Relaxed structures: Fm-3m Ag(110) on Pnma LaInO3(100)

4 cells of Ag(110) on 1 of LaInO3(100), with [1-10] along [001]; the film is strained by +0.8% and −0.9% in the plane and +0.0% along its normal. The learned potential PET-MAD placed the film on the substrate, for up to three pairs of terminations. DFT then relaxed up to 6 Å on each side of the interface, with the rest of the substrate held and the rest of the film rigid, and the same atoms of each slab alone.

The interface (32 Ag, 14 In, 14 La and 42 O atoms), relaxed in r2SCAN+rVV10:
102
Lattice="5.7234 0 0 0 8.2268 0 0 0 44.8" pbc="T T F"
O 3.78 0.142 6.692
O 3.778 3.973 6.69
O 0.653 2.057 7.284
La 3.011 6.172 7.351
In 5.638 0.11 7.633
In 5.637 4.004 7.632
O 5.314 6.168 7.725
La 2.931 2.059 7.756
O 1.694 4.598 8.698
O 1.693 7.744 8.699
O 4.659 0.428 9.485
O 4.656 3.676 9.482
O 2.215 2.056 10.218
La 0.122 6.171 10.178
In 2.838 0.021 10.517
In 2.838 4.093 10.518
O 3.464 6.17 10.687
La 5.637 2.055 10.893
O 1.121 4.61 11.718
O 1.121 7.731 11.718
O 3.982 0.496 12.33
O 3.982 3.617 12.33
O 0.654 2.057 13.239
La 2.772 6.17 13.191
In 0 0 13.509
In 0 4.113 13.509
La 2.951 2.057 13.827
O 5.069 6.17 13.779
O 1.741 4.61 14.688
O 1.741 7.731 14.688
O 4.603 0.496 15.3
O 4.603 3.617 15.3
O 2.208 2.057 16.209
La 0.089 6.17 16.161
In 2.862 0 16.479
In 2.862 4.113 16.479
O 3.516 6.17 16.75
La 5.634 2.057 16.797
O 1.121 4.61 17.658
O 1.121 7.731 17.658
O 3.982 0.496 18.27
O 3.982 3.617 18.27
La 2.772 6.17 19.131
O 0.654 2.057 19.179
In 0 0 19.45
In 0 4.113 19.45
O 5.069 6.17 19.72
La 2.951 2.057 19.768
O 1.741 4.61 20.629
O 1.741 7.731 20.629
O 4.589 0.5 21.222
O 4.589 3.612 21.221
La 0.097 6.17 22.099
O 2.244 2.056 22.23
In 2.873 4.119 22.413
In 2.873 8.22 22.413
La 5.623 2.057 22.745
O 3.506 6.17 22.685
O 1.106 4.566 23.55
O 1.108 7.772 23.551
O 4.057 0.495 24.194
O 4.056 3.618 24.194
La 2.828 6.17 25.056
O 0.516 2.057 25.186
In 0.061 4.171 25.403
In 0.061 8.169 25.403
La 2.84 2.056 25.565
O 5.123 6.17 25.583
O 2.056 4.294 26.247
O 2.057 8.045 26.247
Ag 4.144 4.136 28.118
Ag 4.143 8.206 28.118
Ag 1.238 4.142 28.294
Ag 1.238 8.198 28.294
Ag 2.708 2.057 29.526
Ag 5.529 2.057 29.496
Ag 2.705 6.17 29.615
Ag 5.524 6.17 29.593
Ag 1.247 0.017 31.048
Ag 4.115 0.012 31.012
Ag 1.247 4.096 31.048
Ag 4.115 4.102 31.012
Ag 5.54 2.057 32.448
Ag 2.69 2.057 32.463
Ag 2.686 6.17 32.474
Ag 5.541 6.17 32.475
Ag 1.255 0 33.922
Ag 4.117 0 33.922
Ag 1.255 4.113 33.922
Ag 4.117 4.113 33.922
Ag 2.69 2.057 35.342
Ag 5.552 2.057 35.342
Ag 2.69 6.17 35.342
Ag 5.552 6.17 35.342
Ag 1.257 0 36.843
Ag 4.119 0 36.843
Ag 1.257 4.113 36.843
Ag 4.119 4.113 36.843
Ag 2.686 2.057 38.162
Ag 5.548 2.057 38.162
Ag 2.686 6.17 38.162
Ag 5.548 6.17 38.162

The slab of Pnma LaInO3(100) alone (14 In, 14 La and 42 O atoms), relaxed in r2SCAN+rVV10:
70
Lattice="5.7234 0 0 0 8.2268 0 0 0 33.6" pbc="T T F"
O 3.78 0.142 7.017
O 3.778 3.973 7.016
O 0.653 2.057 7.609
La 3.011 6.172 7.676
In 5.638 0.11 7.958
In 5.637 4.004 7.957
La 2.931 2.059 8.081
O 5.314 6.168 8.051
O 1.694 4.598 9.024
O 1.693 7.744 9.024
O 4.659 0.428 9.811
O 4.656 3.676 9.807
O 2.215 2.056 10.543
La 0.122 6.171 10.504
In 2.838 0.021 10.842
In 2.838 4.093 10.843
O 3.464 6.17 11.013
La 5.637 2.055 11.218
O 1.121 4.61 12.043
O 1.121 7.731 12.043
O 3.982 0.496 12.655
O 3.982 3.617 12.655
La 2.772 6.17 13.516
O 0.654 2.057 13.564
In 0 0 13.834
In 0 4.113 13.834
O 5.069 6.17 14.105
La 2.951 2.057 14.152
O 1.741 4.61 15.013
O 1.741 7.731 15.013
O 4.603 0.496 15.625
O 4.603 3.617 15.625
O 2.208 2.057 16.534
La 0.089 6.17 16.486
In 2.862 0 16.805
In 2.862 4.113 16.805
La 5.634 2.057 17.123
O 3.516 6.17 17.075
O 1.121 4.61 17.984
O 1.121 7.731 17.984
O 3.982 0.496 18.596
O 3.982 3.617 18.596
O 0.654 2.057 19.504
La 2.772 6.17 19.457
In 0 0 19.775
In 0 4.113 19.775
O 5.069 6.17 20.045
La 2.951 2.057 20.093
O 1.741 4.61 20.954
O 1.741 7.731 20.954
O 4.572 0.503 21.545
O 4.572 3.61 21.545
La 0.074 6.17 22.39
O 2.243 2.057 22.617
In 2.872 4.135 22.762
In 2.872 8.205 22.762
La 5.593 2.056 23.082
O 3.5 6.17 23.072
O 1.054 4.544 23.799
O 1.053 7.797 23.798
O 4.026 0.48 24.573
O 4.026 3.633 24.573
La 2.791 6.169 25.524
O 0.381 2.056 25.577
In 0.075 4.219 25.645
In 0.075 8.12 25.644
La 2.716 2.056 25.911
O 5.069 6.17 26.011
O 1.94 4.253 26.574
O 1.94 8.085 26.573

The strained slab of Fm-3m Ag(110) alone (32 Ag atoms), relaxed in r2SCAN+rVV10:
32
Lattice="5.7234 0 0 0 8.2268 0 0 0 23.04" pbc="T T F"
Ag 1.286 0 6.557
Ag 4.148 0 6.557
Ag 1.286 4.113 6.557
Ag 4.148 4.113 6.557
Ag 2.719 2.056 7.878
Ag 5.58 2.056 7.878
Ag 2.719 6.17 7.878
Ag 5.58 6.17 7.878
Ag 1.289 4.112 9.376
Ag 4.15 4.112 9.376
Ag 1.289 8.225 9.376
Ag 4.15 8.225 9.376
Ag 2.718 2.055 10.796
Ag 5.58 2.055 10.796
Ag 2.718 6.168 10.796
Ag 5.58 6.168 10.796
Ag 1.287 4.111 12.243
Ag 4.148 4.111 12.243
Ag 1.287 8.224 12.243
Ag 4.148 8.224 12.243
Ag 2.722 2.054 13.663
Ag 5.583 2.054 13.663
Ag 2.722 6.168 13.663
Ag 5.583 6.168 13.663
Ag 1.288 4.111 15.164
Ag 4.15 4.111 15.164
Ag 1.288 8.225 15.164
Ag 4.15 8.225 15.164
Ag 2.717 2.054 16.483
Ag 5.579 2.054 16.483
Ag 2.717 6.168 16.483
Ag 5.579 6.168 16.483
